Relaxed crystal structures

Li5P2 (R-3m), relaxed in r2SCAN:
{"group": "R-3m", "cell": {"a": 4.176, "c": 20.3}, "sites": [["Li", "3a", 0, 0, 0], ["Li", "6c", 0, 0, 0.1304], ["Li", "6c", 0, 0, 0.3849], ["P", "6c", 0, 0, 0.2562]]}

Li2Zr2P3 (R-3m), relaxed in r2SCAN:
{"group": "R-3m", "cell": {"a": 3.807, "c": 29.046}, "sites": [["P", "3a", 0, 0, 0], ["Zr", "6c", 0, 0, 0.3853], ["Li", "6c", 0, 0, 0.1384], ["P", "6c", 0, 0, 0.229]]}

Sc2Be2P3 (R-3m), relaxed in r2SCAN:
{"group": "R-3m", "cell": {"a": 3.689, "c": 27.575}, "sites": [["P", "3a", 0, 0, 0], ["Sc", "6c", 0, 0, 0.3864], ["Be", "6c", 0, 0, 0.1368], ["P", "6c", 0, 0, 0.2176]]}

Ti3P2H2 (R-3m), relaxed in r2SCAN:
{"group": "R-3m", "cell": {"a": 3.329, "c": 26.191}, "sites": [["Ti", "3a", 0, 0, 0], ["Ti", "6c", 0, 0, 0.1199], ["H", "6c", 0, 0, 0.1935], ["P", "6c", 0, 0, 0.3939]]}

YSc2Be2P2 (R-3m), relaxed in r2SCAN:
{"group": "R-3m", "cell": {"a": 4.026, "c": 25.981}, "sites": [["Y", "3a", 0, 0, 0], ["Sc", "6c", 0, 0, 0.442], ["Be", "6c", 0, 0, 0.1745], ["P", "6c", 0, 0, 0.2695]]}

Ti2NbP2H2 (R-3m), relaxed in r2SCAN:
{"group": "R-3m", "cell": {"a": 3.281, "c": 27.137}, "sites": [["Nb", "3a", 0, 0, 0], ["Ti", "6c", 0, 0, 0.1212], ["H", "6c", 0, 0, 0.1925], ["P", "6c", 0, 0, 0.3958]]}

Ti2MoP2H2 (R-3m), relaxed in r2SCAN:
{"group": "R-3m", "cell": {"a": 3.208, "c": 27.102}, "sites": [["Mo", "3a", 0, 0, 0], ["Ti", "6c", 0, 0, 0.1199], ["H", "6c", 0, 0, 0.1914], ["P", "6c", 0, 0, 0.3935]]}

Zr2Be2P3 (R-3m), relaxed in r2SCAN:
{"group": "R-3m", "cell": {"a": 3.696, "c": 27.698}, "sites": [["P", "3a", 0, 0, 0], ["Zr", "6c", 0, 0, 0.3835], ["Be", "6c", 0, 0, 0.1363], ["P", "6c", 0, 0, 0.2171]]}

Sc2ZrP2H2 (R-3m), relaxed in r2SCAN:
{"group": "R-3m", "cell": {"a": 3.662, "c": 26.507}, "sites": [["Zr", "3a", 0, 0, 0], ["Sc", "6c", 0, 0, 0.2176], ["H", "6c", 0, 0, 0.1411], ["P", "6c", 0, 0, 0.3925]]}
